Relaxed structures: amorphous SiO2/HfO2 with an oxide layer of 75% Yb and 25% Ca

Each slab has the added oxide between SiO2 below and HfO2 above. Learned potentials melted, quenched and relaxed it. DFT then relaxed only its middle, for up to 12 steps.

A slab (Ca2Hf24O107Si24Yb6), relaxed in r2SCAN:
163
Lattice="10.5 0 0 0 10.5 0 0 0 29" pbc="T T F"
O 7.487 4.775 5.241
O 4.785 4.361 5.35
O 6.222 2.207 5.513
O 2.153 3.563 5.71
O 9.976 4.324 5.674
O 9.567 6.902 5.706
Si 6.265 3.812 5.799
O 1.538 8.068 5.926
O 0.274 1.742 6
Si 8.825 5.439 6.003
O 9.984 9.557 6.095
O 6.051 10.086 6.073
O 8.296 1.01 6.166
Si 0.625 3.317 6.244
Si 3.409 4.463 6.233
O 2.889 5.972 6.255
O 4.306 8.141 6.33
Si 10.488 8.053 6.444
Si 6.728 1.001 6.497
Si 9.77 0.587 6.587
Si 2.859 7.511 6.694
Si 5.507 8.925 7.076
O 6.395 3.799 7.419
O 8.242 5.737 7.49
O 6.797 7.999 7.514
O 0.604 3.731 7.798
O 3.838 4.085 7.767
O 6.477 1.127 8.125
O 0.049 7.833 8.096
O 9.853 0.628 8.194
Si 7.15 6.618 8.307
O 2.609 7.785 8.278
Si 5.287 4.387 8.429
O 4.895 9.647 8.394
O 1.955 1.619 8.493
O 5.663 5.964 8.495
Si 0.701 0.702 9.145
Si 1.246 3.016 9.118
Si 1.256 8.118 9.117
Si 5.706 0.247 9.24
O 1.183 9.703 9.57
O 7.811 6.965 9.765
O 5.323 3.795 9.919
O 1.833 4.27 9.933
O 0.347 2.014 10.118
O 4.868 1.255 10.17
O 1.117 6.981 10.261
O 6.552 9.789 10.252
Si 1.749 5.602 10.858
Si 5.308 2.592 11
O 3.268 5.951 11.233
Si 8.315 7.428 11.238
O 9.372 8.673 11.242
O 8.726 0.752 11.643
O 6.798 2.491 11.625
O 4.53 8.379 11.634
Si 5.995 9.183 11.644
O 9.221 3.542 11.758
O 0.831 5.188 12.136
O 8.877 6.159 12.071
O 7.066 8.049 12.116
Si 8.309 2.247 12.155
O 4.199 2.777 12.159
Si 4.081 6.862 12.288
Si 9.531 9.944 12.282
Si 9.768 4.877 12.539
O 0.542 10.408 12.52
O 5.679 10.372 12.679
O 5.354 6.1 12.827
O 3.075 7.419 13.461
Yb 3.809 9.487 13.615
Si 3.961 2.418 13.739
O 8.851 9.587 13.742
O 8.403 2.118 13.788
O 2.976 1.099 13.871
Yb 0.814 1.204 14.129
O 9.796 4.581 14.113
Yb 6.897 0.514 14.481
O 5.385 2.13 14.475
O 3.437 3.677 14.597
Yb 6.182 6.932 14.582
O 5.326 8.885 14.769
Ca 2.442 5.7 14.978
O 7.195 4.865 15.331
Hf 8.796 3.481 15.538
O 0.563 10.259 15.516
O 4.673 5.8 15.648
Hf 9.379 8.935 15.705
O 10.471 2.283 15.841
Hf 5.477 3.847 15.83
O 8 7.358 15.825
O 7.779 10.085 16.043
O 0.293 7.225 16.119
O 7.306 2.343 16.211
O 9.172 4.6 17.349
Hf 0.52 0.925 17.375
O 4.721 2.795 17.357
Hf 7.57 6.196 17.416
O 6.031 4.834 17.646
O 2.139 5.219 17.568
O 9.641 9.876 17.552
O 2.334 10.333 17.664
Yb 7.667 0.819 17.831
Hf 0.338 6.197 17.778
Ca 4.262 6.345 17.833
O 5.519 0.122 17.87
O 1.931 2.306 18.093
Hf 3.799 1.216 18.234
O 6.332 7.571 18.161
O 9.592 1.948 18.396
O 9.049 6.926 18.48
O 0.937 7.665 18.965
O 3.875 8.052 19.054
O 7.237 2.484 19.215
Hf 2.334 3.914 19.216
Hf 5.609 9.119 19.204
Hf 8.978 3.633 19.282
Hf 5.662 3.684 19.28
Yb 9.434 8.806 19.342
Hf 2.229 9.124 19.308
O 0.403 4.683 19.602
O 7.501 9.963 19.644
O 3.957 2.548 19.705
O 7.47 4.978 19.738
O 3.99 5.056 19.704
O 0.552 10.281 19.777
O 3.906 10.405 19.827
O 2.214 3.821 21.392
O 5.716 3.818 21.39
O 9.211 3.82 21.389
O 2.218 9.071 21.396
O 5.712 9.069 21.39
O 9.213 9.069 21.392
O 2.213 1.099 21.588
O 5.712 1.097 21.589
O 9.213 1.096 21.586
O 2.214 6.349 21.586
O 5.714 6.347 21.584
O 9.214 6.348 21.587
Hf 0.463 5.236 21.874
Hf 3.963 5.235 21.872
Hf 7.463 5.235 21.873
Hf 0.463 10.486 21.877
Hf 3.962 10.484 21.878
Hf 7.461 10.485 21.874
Hf 2.213 2.572 22.976
Hf 5.713 2.572 22.977
Hf 9.212 2.572 22.974
Hf 2.215 7.82 22.978
Hf 5.714 7.821 22.974
Hf 9.214 7.821 22.977
O 0.46 3.868 23.348
O 3.964 3.867 23.348
O 7.461 9.118 23.349
O 0.463 1.427 23.401
O 3.961 1.425 23.403
O 7.463 1.426 23.399
O 7.463 3.869 23.351
O 0.464 6.675 23.401
O 3.965 6.674 23.399
O 7.464 6.676 23.398
O 0.462 9.117 23.352
O 3.967 9.116 23.354

A slab (Ca2Hf24O107Si24Yb6), relaxed in r2SCAN:
163
Lattice="10.5 0 0 0 10.5 0 0 0 29" pbc="T T F"
O 8.751 1.072 5.215
O 0.899 1.515 5.332
O 9.747 3.645 5.423
O 7.981 8.925 5.493
O 6.188 0.344 5.693
O 3.649 1.097 5.747
O 9.071 6.394 5.699
Si 9.928 2.061 5.803
Si 7.746 10.481 5.932
O 7.373 4.471 6.072
Si 8.949 4.845 6.204
Si 2.13 1.106 6.33
Si 8.864 7.868 6.374
Si 5.07 1.144 6.545
O 10.311 8.581 6.453
O 5.533 2.681 6.712
O 1.906 10.106 6.907
Si 6.373 3.944 7.222
O 9.815 1.931 7.432
O 8.029 0.079 7.538
O 2.064 2.247 7.464
O 5.334 5.141 7.563
Si 0.784 9.171 7.59
O 9.45 4.824 7.761
O 8.181 7.773 7.859
O 4.922 0.519 8.045
O 1.421 7.861 8.276
Si 9.256 0.728 8.371
O 7.304 3.575 8.516
O 10.433 10.126 8.602
O 3.167 4.187 8.712
Si 4.35 5.271 8.832
Si 2.384 2.801 8.927
O 3.718 6.763 8.911
Si 8.479 4.579 9.047
O 7.764 5.907 9.531
Si 2.335 7.314 9.526
Si 8.233 7.469 9.505
Si 4.556 0.822 9.572
O 3.21 1.714 9.739
O 1.032 2.947 9.794
O 8.832 1.105 9.893
O 5.171 4.839 10.15
O 9.659 7.786 10.089
O 5.714 1.784 10.21
O 1.634 5.978 10.222
O 9.293 4.069 10.343
O 4.274 10.014 10.386
O 7.056 8.084 10.498
O 2.5 8.337 10.738
Ca 0.444 9.349 10.806
Si 0.07 3.372 10.995
Si 8.811 1.102 11.555
Si 5.058 4.984 11.73
Si 5.799 1.864 11.811
Si 1.917 5.603 11.75
O 10.008 2.186 11.938
Si 6.613 7.739 12.039
O 0.988 4.249 12.084
O 3.461 5.175 12.091
O 9.279 10.204 12.149
O 7.375 1.592 12.171
O 6.01 6.155 12.24
Hf 3.634 9.633 12.218
O 5.608 3.504 12.386
O 5.341 8.65 12.428
O 4.683 1.007 12.566
O 1.387 6.727 12.785
O 1.615 9.795 12.775
O 7.804 7.744 13.147
Yb 10.27 9.335 13.89
O 3.448 7.854 14.014
Si 2.014 7.067 14.264
Yb 1.43 3.612 14.38
Hf 5.909 3.331 14.573
O 3.633 3.291 14.743
O 2.252 5.616 14.932
O 3.663 10.214 14.972
O 9.756 0.406 15.096
O 5.701 5.222 15.148
Yb 7.19 6.978 15.05
O 1.003 7.973 15.123
O 7.709 3.174 15.187
Si 4.229 8.73 15.24
O 5.821 8.629 15.328
O 5.565 1.65 15.536
O 1.53 1.764 15.544
O 10.41 4.101 15.531
Hf 3.601 1.536 15.931
Ca 7.387 0.082 15.982
O 8.429 8.438 16.072
Yb 3.881 5.134 16.207
Si 0.266 0.937 16.264
O 8.363 5.818 16.494
O 3.664 7.968 16.573
Hf 8.865 3.906 16.696
O 0.919 10.217 17.092
O 9.912 1.904 17.245
O 4.007 3.321 17.249
Yb 1.526 8.272 17.373
O 3.89 0.899 17.792
Hf 8.516 7.482 17.814
O 6.816 1.046 17.936
O 6.935 3.899 18.079
O 3.423 5.998 18.084
O 6.463 6.847 18.055
O 10.473 7.003 18.134
Hf 5.455 2.493 18.381
O 9.57 4.062 18.644
Hf 4.619 7.738 18.565
O 8.226 9.13 18.836
O 2.857 8.801 18.951
Yb 10.465 2.158 19.342
O 5.349 9.363 19.364
O 1.45 3.936 19.503
Hf 6.659 5.317 19.497
Hf 7.126 0.018 19.593
Hf 3.447 0.099 19.588
Hf 0.017 5.531 19.59
O 5.03 3.993 19.735
Hf 3.161 4.888 19.722
O 8.526 6.261 19.89
O 1.801 1.175 20.016
O 5.17 1.317 20.071
O 8.619 1.344 20.114
O 1.768 6.399 20.149
O 5.025 6.508 20.112
O 3.406 0.008 21.712
O 6.91 0.006 21.712
O 10.405 0.012 21.714
O 3.404 5.256 21.716
O 6.906 5.257 21.714
O 10.413 5.263 21.719
O 3.407 2.533 21.908
O 6.909 2.533 21.908
O 10.408 2.54 21.905
O 3.408 7.782 21.91
O 6.909 7.783 21.909
O 10.409 7.789 21.908
Hf 1.655 1.422 22.194
Hf 5.157 1.42 22.195
Hf 8.659 1.421 22.197
Hf 1.657 6.67 22.203
Hf 5.157 6.669 22.199
Hf 8.66 6.672 22.198
Hf 3.407 4.005 23.299
Hf 6.909 4.005 23.297
Hf 10.409 4.006 23.3
Hf 3.409 9.256 23.296
Hf 6.91 9.256 23.297
Hf 10.409 9.259 23.298
O 5.157 0.049 23.668
O 8.656 0.049 23.672
O 1.656 0.051 23.666
O 1.656 2.857 23.723
O 5.158 2.857 23.722
O 8.66 2.857 23.725
O 1.658 5.3 23.679
O 5.156 5.298 23.672
O 8.655 5.298 23.669
O 1.658 8.11 23.726
O 5.159 8.108 23.723
O 8.66 8.107 23.725

A slab (Ca2Hf24O107Si24Yb6), relaxed in r2SCAN:
163
Lattice="10.5 0 0 0 10.5 0 0 0 30" pbc="T T F"
O 8.5 3.417 5.361
O 6.526 1.433 5.879
Si 7.221 2.867 6.28
O 3.839 0.305 6.449
O 5.876 3.805 6.493
Si 5.399 0.698 6.845
Si 9.366 3.855 6.75
O 9.153 5.465 6.903
O 0.466 3.497 6.97
O 6.089 9.77 7.113
O 1.533 9.385 7.3
Si 2.679 0.043 7.596
O 8.234 2.994 7.633
O 3.312 3.668 7.593
O 7.688 7.738 7.691
O 1.906 1.447 7.828
Si 4.943 3.433 7.804
Si 1.785 3.06 7.895
O 5.182 1.82 8.036
Si 8.811 6.591 8.023
O 10.291 7.312 8.216
Si 6.584 8.789 8.28
Si 1.046 8.331 8.479
O 2.461 7.602 8.922
O 5.242 8.067 8.903
O 3.459 9.999 8.943
O 5.672 4.279 8.983
O 8.081 5.749 9.221
O 7.314 9.8 9.329
O 1.367 3.552 9.392
Si 3.756 8.474 9.474
O 0.505 9.265 9.693
Si 6.808 5.005 9.925
Si 7.904 9.455 10.829
O 0.823 1.366 10.879
Si 1.473 2.873 10.874
O 7.401 3.744 10.851
Si 0.179 10.337 10.871
O 9.09 0.065 11.004
O 6.172 5.973 11.017
O 8.413 7.952 11.059
O 3.781 8.317 11.071
O 3.034 2.718 11.338
O 0.829 4.014 11.919
O 2.761 5.892 11.889
O 6.759 9.51 12.021
O 0.732 9.481 12.128
Si 6.922 3.482 12.34
Si 3.525 7.303 12.292
O 4.596 0.8 12.506
Si 4.064 2.269 12.501
Yb 6.972 7.261 12.46
O 5.293 3.421 12.594
Si 1.39 5.394 12.656
O 0.39 6.721 12.681
O 7.549 2.086 12.87
O 4.838 6.936 13.1
Si 0.907 8.232 13.12
O 2.511 8.048 13.345
O 7.485 4.69 13.415
O 9.639 0.732 13.823
Yb 5.748 10.05 13.782
O 3.314 2.592 13.972
Si 8.284 1.517 14.206
O 1.813 5.023 14.176
Ca 4.18 5 14.156
O 1.796 0.464 14.316
O 6.621 8.181 14.51
O 0.21 8.813 14.479
Si 0.279 10.437 14.725
O 8.779 2.932 14.943
Si 8.098 4.427 14.927
Si 2.985 1.35 15.045
O 7.156 0.723 15.052
Ca 0.678 3.435 15.237
O 4.371 0.593 15.384
O 9.264 5.362 15.487
O 6.761 4.57 15.889
O 4.4 6.092 16.124
O 10.471 0.399 16.206
O 2.243 2.036 16.313
Yb 6.104 7.374 16.33
Yb 5.901 0.687 17.024
O 5.187 9.134 17.085
O 0.935 4.629 17.162
Yb 2.689 6.04 17.238
O 8.132 7.318 17.245
O 5.011 3.049 17.325
Si 6.45 3.807 17.32
Hf 9.843 6.201 17.312
O 0.958 7.313 17.277
O 7.575 2.636 17.486
Yb 1.221 0.721 17.824
O 2.467 9.636 18.391
O 6.63 4.761 18.621
O 7.066 10.135 18.696
O 10.193 9.849 18.797
O 4.696 0.709 18.883
O 2.949 4.642 18.897
O 9.622 4.771 18.909
Hf 4.369 9.01 18.921
Hf 1.049 3.661 19.001
O 3.098 7.307 19.026
O 6.045 7.465 19.003
O 2.336 2.131 19.139
O 9.783 7.327 19.149
Hf 7.899 8.266 19.082
O 10.202 2.071 19.154
Hf 4.247 2.774 19.224
Hf 1.131 8.32 19.225
Hf 8.22 2.986 19.441
O 6.234 2.366 19.757
Hf 6.423 0.452 20.433
Hf 6.281 5.768 20.445
Hf 9.87 0.243 20.523
Hf 2.984 5.811 20.65
O 1.158 6.74 20.578
O 7.961 6.81 20.598
O 8.252 1.441 20.684
Hf 9.774 5.914 20.701
O 4.556 4.103 20.79
O 4.946 9.538 20.791
O 8.251 9.469 20.838
O 1.024 4.306 20.86
O 8.135 4.332 20.923
O 0.992 9.511 20.906
O 4.668 6.606 21.034
O 2.892 2.5 22.506
O 6.388 2.503 22.509
O 9.894 2.507 22.504
O 2.893 7.751 22.497
O 6.393 7.755 22.501
O 9.892 7.757 22.505
O 2.892 5.025 22.693
O 6.394 5.03 22.696
O 9.892 5.034 22.703
O 2.894 10.278 22.7
O 6.395 10.283 22.694
O 9.894 10.283 22.692
Hf 1.14 3.915 22.988
Hf 4.643 3.911 22.987
Hf 8.143 3.917 22.99
Hf 1.143 9.165 22.983
Hf 4.644 9.165 22.983
Hf 8.144 9.166 22.984
Hf 2.893 1.248 24.09
Hf 6.394 1.248 24.09
Hf 9.895 1.25 24.086
Hf 2.894 6.499 24.081
Hf 6.394 6.501 24.084
Hf 9.894 6.504 24.09
O 1.142 0.1 24.512
O 4.646 0.102 24.511
O 8.144 0.1 24.512
O 1.139 2.542 24.462
O 4.639 2.544 24.466
O 8.145 2.542 24.46
O 1.145 5.353 24.514
O 4.643 5.352 24.507
O 8.141 5.354 24.518
O 1.145 7.794 24.456
O 4.642 7.793 24.455
O 8.143 7.796 24.458

A slab (Ca2Hf24O107Si24Yb6), relaxed in r2SCAN:
163
Lattice="10.5 0 0 0 10.5 0 0 0 29" pbc="T T F"
O 1.021 2.878 5.311
O 8.848 3.365 5.291
O 9.662 0.844 5.441
O 8.934 8.699 5.438
O 3.728 3.622 5.476
O 1.872 5.429 5.498
O 8.555 5.945 5.52
O 5.6 1.878 5.779
Si 10.038 2.383 5.831
O 6.349 4.383 5.772
Si 2.183 3.877 5.906
Si 7.954 4.515 6.037
O 3.03 7.819 6.125
Si 5.149 3.364 6.224
Si 9.135 7.288 6.24
Si 8.817 10.15 6.173
O 4.617 9.996 6.293
O 7.244 10.468 6.29
O 0.26 7.228 6.417
Si 1.817 6.752 6.453
Si 5.798 0.552 6.669
Si 4.233 8.568 6.96
O 5.679 7.827 7.155
O 10.024 2.492 7.458
O 2.139 3.711 7.527
O 8.223 7.359 7.598
O 8.171 4.303 7.652
O 9.385 9.998 7.674
O 4.959 3.397 7.852
O 2.187 6.271 7.964
O 5.723 0.973 8.251
Si 6.803 7.678 8.324
Si 9.48 3.697 8.4
O 0.044 4.913 8.503
O 3.749 8.803 8.474
O 1.15 9.013 8.472
Si 1.66 4.864 8.559
Si 5.239 2.294 8.99
Si 10.202 9.527 8.955
O 6.389 6.384 9.232
O 6.89 8.933 9.352
Si 2.447 8.758 9.461
O 0.085 0.356 9.921
O 3.979 1.88 9.887
O 9.099 3.244 9.874
O 6.394 2.805 9.973
O 2.461 4.783 9.968
O 9.338 8.562 9.98
O 2.332 7.393 10.35
O 2.376 9.932 10.565
Si 7.851 8.753 10.664
Si 6.149 6.269 10.821
Si 2.944 6.007 10.946
Si 1.211 0.475 11.145
O 4.554 6.416 11.145
Si 3.841 1.71 11.496
Si 6.354 3.308 11.503
Si 9.299 3.435 11.48
O 6.575 4.898 11.499
O 7.183 7.409 11.461
O 2.218 1.705 11.639
O 9.697 4.913 11.892
O 7.828 9.787 11.865
O 10.234 2.261 12.006
O 7.786 2.795 12.148
O 4.885 2.891 12.101
O 4.429 0.39 12.203
O 2.509 5.605 12.431
O 0.478 10.347 12.463
Yb 8.971 0.822 12.845
Yb 0.376 5.925 13.304
O 5.136 8.643 13.369
Yb 3.816 6.968 13.738
O 1.729 7.6 13.713
Si 4.646 10.179 13.662
Yb 7.323 8.086 13.786
Yb 1.25 9.479 14.223
O 5.917 6.218 14.256
O 9.17 6.974 14.324
O 8.964 9.718 14.351
O 5.853 0.422 14.452
O 3.239 10.122 14.501
O 9.444 1.639 14.963
O 10.346 4.701 14.973
Si 9.35 0.114 15.676
O 3.832 6.73 15.838
O 6.822 7.996 15.901
Hf 0.058 3.064 16.055
O 0.384 10.26 16.076
O 1.932 2.845 16.214
Hf 5.803 6.18 16.198
Hf 9.546 6.301 16.162
O 0.964 6.845 16.343
Yb 6.017 0.865 16.487
O 7.66 5.275 16.655
O 8.099 10.381 16.694
Ca 2.414 0.115 17.406
O 4.211 1.608 17.391
O 6.894 2.384 17.538
O 4.551 4.875 17.467
Hf 2.525 6.694 17.47
O 9.636 2.127 17.598
O 9.986 4.729 17.563
O 9.265 7.924 17.595
Hf 7.41 8.63 17.628
O 3.295 8.536 17.824
Hf 3.066 3.206 17.898
Hf 8.135 3.755 18.084
O 5.989 9.924 18.237
O 6.067 7.19 18.301
O 2.004 4.918 18.399
O 1.686 2.153 18.852
O 0.886 10.139 18.914
O 1.184 7.132 19.09
Hf 10.424 1.401 19.327
Hf 4.626 8.665 19.26
Ca 5.525 1.537 19.372
O 6.914 4.424 19.395
Hf 5.162 5.19 19.391
Hf 0.237 5.301 19.429
Hf 10.303 8.561 19.357
O 4.118 3.461 19.734
O 9.452 3.411 19.803
O 9.053 10.257 19.817
O 9.314 6.7 19.886
O 3.958 6.797 19.852
O 3.929 10.352 19.906
O 5.183 1.583 21.495
O 10.43 1.58 21.476
O 5.181 5.082 21.495
O 10.43 5.075 21.48
O 5.183 8.577 21.494
O 10.431 8.581 21.478
O 2.655 1.579 21.683
O 7.902 1.577 21.679
O 2.656 5.076 21.685
O 7.901 5.078 21.673
O 2.657 8.581 21.684
O 7.902 8.576 21.67
Hf 3.773 3.327 21.981
Hf 9.019 3.328 21.958
Hf 3.774 6.829 21.978
Hf 9.021 6.827 21.957
Hf 3.771 10.33 21.977
Hf 9.019 10.327 21.957
Hf 1.178 1.577 23.066
Hf 6.438 1.576 23.077
Hf 1.182 5.075 23.068
Hf 6.438 5.077 23.074
Hf 1.182 8.578 23.065
Hf 6.439 8.575 23.073
O 10.388 3.327 23.433
O 10.389 6.828 23.432
O 5.142 10.33 23.449
O 10.386 10.333 23.431
O 2.33 3.325 23.502
O 5.144 3.331 23.454
O 7.586 3.328 23.491
O 2.329 6.827 23.494
O 5.142 6.829 23.454
O 7.587 6.827 23.488
O 2.327 10.328 23.498
O 7.586 10.322 23.491

A slab (Ca2Hf24O107Si24Yb6), relaxed in r2SCAN:
163
Lattice="10.5 0 0 0 10.5 0 0 0 29" pbc="T T F"
O 0.058 4.29 5.136
O 0.013 8.662 5.128
O 9.067 2.102 5.244
O 8.322 10.027 5.207
O 1.52 6.485 5.378
O 8.272 7.332 5.402
O 6.614 1.457 5.525
O 2.605 4.09 5.501
O 2.578 8.879 5.467
O 8.034 4.657 5.598
Si 9.26 3.594 5.805
Si 9.034 8.709 5.777
Si 8.101 0.973 5.88
Si 1.323 4.971 5.875
Si 1.286 8.006 5.856
O 4.821 10.1 5.891
O 4.25 2.17 5.985
O 4.728 7.453 6.022
O 4.949 4.838 6.323
Si 3.943 8.838 6.318
Si 5.319 1.043 6.381
Si 3.852 3.66 6.413
Si 8.076 6.075 6.405
Si 5.199 6.271 7.028
O 6.773 6.34 7.289
O 9.481 3.463 7.422
O 9.126 8.83 7.402
O 8.233 0.871 7.503
O 1.112 4.947 7.503
O 9.29 6.03 7.486
O 1.049 8.034 7.469
O 3.565 8.89 7.897
O 5.707 0.946 7.971
O 3.523 3.583 7.973
Si 10.117 4.784 8.126
Si 10.39 8.672 8.404
O 4.507 6.543 8.475
Si 7.152 0.854 8.722
O 1.491 1.993 8.75
O 0.319 10.128 9.005
Si 3.863 7.837 9.146
Si 2.756 3.026 9.288
O 7.28 2.183 9.649
Si 0.61 1.044 9.738
O 9.603 4.821 9.656
O 9.98 7.741 9.651
O 7.252 10.097 9.737
O 2.043 4.428 9.886
O 2.55 7.183 9.891
O 9.751 1.838 10.137
O 6.929 5.744 10.261
O 5.026 7.945 10.329
O 3.753 2.578 10.44
Si 2.686 5.705 10.601
Si 8.413 5.18 10.73
Si 8.379 2.256 10.851
O 4.292 5.444 10.964
Si 5.627 6.495 10.981
O 1.353 0.819 11.157
Si 9.677 7.777 11.239
Si 7.477 10.02 11.346
O 8.233 3.738 11.498
O 8.662 8.97 11.604
O 9.066 6.33 11.674
O 7.949 1.042 11.899
O 1.881 5.779 12.033
O 0.533 8.056 12.036
O 6.255 9.757 12.336
Yb 4.33 3.436 12.394
O 5.962 6.726 12.506
Si 1.367 1.44 12.659
Si 1.652 7.199 12.826
O 2.614 2.422 12.959
O 2.983 8.076 12.966
O 0.074 2.297 13.184
Yb 5.08 8.32 13.547
O 1.375 0.203 13.72
O 5.453 2.315 13.667
Yb 6.618 0.685 13.974
Ca 1.404 4.192 14.082
O 3.651 4.642 14.19
O 1.089 6.906 14.322
O 4.185 10.121 14.518
Yb 2.132 9.09 14.851
O 8.412 0.666 15.135
Yb 10.482 1.183 15.093
Ca 3.756 1.861 15.237
O 6.484 9.336 15.154
O 4.141 7.586 15.467
O 1.609 2.5 15.606
O 0.019 9.579 15.763
Hf 4.139 5.498 15.909
O 8.545 7.601 15.957
O 6.079 5.486 16.118
Yb 0 6.7 16.24
O 1.076 4.904 16.391
Hf 4.759 9.433 16.406
Hf 8.361 9.553 16.363
O 2.68 10.173 16.568
O 5.272 0.842 16.908
O 3.762 3.69 17.029
Hf 7.22 6.593 17.226
O 1.365 7.875 17.239
Hf 1.726 3.326 17.409
O 6.676 8.583 17.558
O 0.668 1.385 17.675
Hf 0.93 9.901 17.712
O 7.933 1.642 17.779
O 8.988 5.846 17.79
O 3.461 6.009 17.796
O 9.4 9.993 18.062
O 4.082 8.605 18.163
Hf 6.191 1.396 18.527
O 0.051 3.472 18.604
O 6.081 6.392 18.904
Hf 2.478 7.468 18.892
Hf 9.471 1.706 19.006
Hf 4.337 4.701 19.205
O 5.641 3.071 19.359
Hf 9.863 5.11 19.441
Hf 5.581 8.338 19.382
O 1.789 9.435 19.465
O 2.734 3.517 19.553
O 0.867 6.448 19.619
O 6.379 10.2 19.608
O 8.383 3.272 19.947
O 3.423 6.242 20.257
O 8.835 0.722 20.668
O 0.889 1.252 20.82
O 4.005 8.892 20.838
O 0.597 4.429 21.075
O 8.879 5.539 21.071
O 9.051 8.37 21.127
O 5.462 4.753 21.188
O 6.366 8.127 21.269
Hf 1.97 2.922 21.433
Hf 6.954 3.235 21.454
Hf 7.396 9.973 21.536
Hf 2.255 10.077 21.469
O 6.259 1.313 21.609
Hf 1.862 6.184 21.691
O 1.404 8.153 21.805
O 3.282 1.473 21.96
Hf 7.533 6.657 22.216
Hf 9.953 1.158 22.379
O 2.898 4.379 22.439
O 8.587 2.653 22.501
Hf 9.742 4.466 22.596
Hf 4.741 8.293 22.672
Hf 10.126 8.437 22.838
O 7.464 4.729 22.903
O 3.445 6.707 22.898
Hf 4.868 1.063 23.042
O 0.55 2.846 23.022
Hf 4.752 4.966 23.003
O 8.776 10.115 23.044
O 0.774 10.209 22.989
O 0.325 6.126 23.082
O 3.547 9.855 23.202
O 6.06 9.874 23.162
O 5.83 6.679 23.435
O 5.199 3.014 23.517
O 8.592 7.415 23.609

A slab (Ca2Hf24O107Si24Yb6), relaxed in r2SCAN:
163
Lattice="10.5 0 0 0 10.5 0 0 0 29" pbc="T T F"
O 4.976 3.59 5.389
O 7.311 4.863 5.441
O 5.118 6.359 5.45
O 6.064 8.851 5.502
O 5.819 0.955 5.59
O 8.28 0.032 5.722
O 8.697 2.614 5.695
O 0.345 1.408 5.768
O 3.318 1.573 5.868
Si 5.746 4.946 5.906
Si 4.845 2.131 6.141
O 3.46 8.271 6.105
Si 6.719 10.214 6.126
O 9.864 5.05 6.199
Si 5.002 7.804 6.179
Si 9.296 1.217 6.271
Si 8.514 4.124 6.253
Si 1.825 1.175 6.445
O 1.703 10.051 6.451
O 1.164 7.209 6.656
Si 2.095 8.552 6.931
Si 0.31 5.913 7.23
O 5.679 4.941 7.538
O 1.847 2.175 7.734
O 5.481 2.404 7.651
O 7.958 3.794 7.75
O 5.318 7.782 7.779
O 6.62 9.999 7.763
O 9.252 0.925 7.901
O 1.253 4.799 7.963
Si 6.4 3.652 8.222
O 9.771 6.56 8.256
O 2.117 8.838 8.53
Si 1.799 3.466 8.712
Si 5.643 9.071 8.713
O 8.858 8.914 8.93
O 4.357 10.012 9.03
Si 8.965 0.018 9.184
Si 9.413 7.507 9.476
O 3.065 3.891 9.635
Si 2.911 9.6 9.704
O 6.348 3.898 9.81
O 0.836 2.691 9.877
O 7.692 0.581 9.985
O 10.292 0.17 10.072
O 8.17 6.796 10.227
O 6.283 8.72 10.152
O 2.29 0.464 10.309
O 0.128 7.62 10.528
Si 0.866 1.245 10.599
O 5.636 6.4 10.626
Si 6.877 7.398 10.954
O 3.248 8.622 10.966
O 8.484 2.828 11.144
Si 5.96 4.845 11.069
Si 3.138 4.322 11.243
O 2.997 5.958 11.213
Si 7.596 1.525 11.318
O 0.228 5.096 11.562
O 6.051 1.477 11.791
O 4.689 4.156 11.761
Si 0.315 6.648 11.847
Si 3.038 7.348 12.036
Ca 5.199 9.837 12.001
O 0.479 1.185 12.225
O 7.016 5.249 12.233
O 2.285 3.468 12.259
O 7.293 8.155 12.382
Yb 8.895 4.329 12.505
O 8.279 0.677 12.564
O 1.534 7.371 12.663
O 9.477 6.81 12.795
O 4.162 7.647 13.144
Si 9.759 0.47 13.17
Si 8.644 8.068 13.403
O 9.675 9.345 13.368
Yb 5.964 1.816 13.947
Yb 1.171 2.894 13.906
O 7.563 3.216 13.899
O 5.078 10.355 14.087
O 10.014 1.378 14.473
O 9.892 4.302 14.543
Ca 6.051 5.273 14.48
O 2.632 1.555 14.619
O 4.931 3.434 14.901
O 8.291 7.526 14.861
Yb 4.308 8.694 15.076
Yb 8.666 2.64 15.598
O 2 3.971 15.697
O 7.014 1.162 15.797
Yb 9.16 5.868 15.822
O 5.758 7.365 15.826
Hf 3.445 2.645 15.902
O 2.513 8.335 16.088
O 7.569 4.535 16.355
O 10.143 3.085 17.328
O 0.108 5.941 17.418
O 5.052 9.521 17.378
O 5.075 2.392 17.531
Hf 1.535 7.636 17.515
O 0.097 9.054 17.469
Hf 6.409 0.622 17.576
O 2.644 5.84 17.577
Hf 6.355 7.704 17.641
O 2.442 2.402 17.668
Hf 1.449 4.164 17.709
O 5.504 5.763 17.846
O 8.164 6.885 17.937
Hf 6.524 3.985 18.023
O 7.667 2.106 18.189
O 7.623 9.558 18.152
Hf 9.478 9.41 18.952
Hf 9.368 2.599 19.088
Hf 3.933 5.865 19.118
Hf 9.406 5.908 19.148
O 2.804 7.877 19.066
Hf 3.77 2.305 19.198
O 8.086 4.352 19.224
Hf 3.984 9.519 19.195
O 2.822 0.536 19.351
O 2.797 4.156 19.364
O 10.111 0.733 19.485
O 5.366 7.734 19.524
O 5.398 0.672 19.552
O 0.141 4.234 19.577
O 10.376 7.651 19.647
O 5.28 4.062 19.654
O 4.115 5.927 21.246
O 9.363 5.932 21.246
O 4.113 9.443 21.243
O 9.361 9.442 21.242
O 4.113 2.434 21.251
O 9.364 2.43 21.25
O 1.388 2.432 21.45
O 6.638 2.429 21.44
O 1.385 5.929 21.443
O 6.637 5.925 21.447
O 1.386 9.433 21.44
O 6.635 9.428 21.443
Hf 0.27 0.682 21.735
Hf 5.519 0.679 21.732
Hf 0.272 4.178 21.738
Hf 5.52 4.175 21.737
Hf 0.273 7.682 21.73
Hf 5.525 7.677 21.733
Hf 2.856 2.43 22.837
Hf 8.103 2.426 22.833
Hf 2.858 5.929 22.829
Hf 8.108 5.926 22.831
Hf 2.857 9.434 22.827
Hf 8.108 9.431 22.829
O 4.146 0.682 23.206
O 9.395 0.678 23.207
O 4.148 4.181 23.209
O 9.395 4.181 23.206
O 4.149 7.683 23.199
O 9.4 7.683 23.199
O 1.704 0.679 23.261
O 6.952 0.679 23.258
O 1.707 4.183 23.264
O 6.956 4.174 23.262
O 1.711 7.681 23.252
O 6.961 7.677 23.258
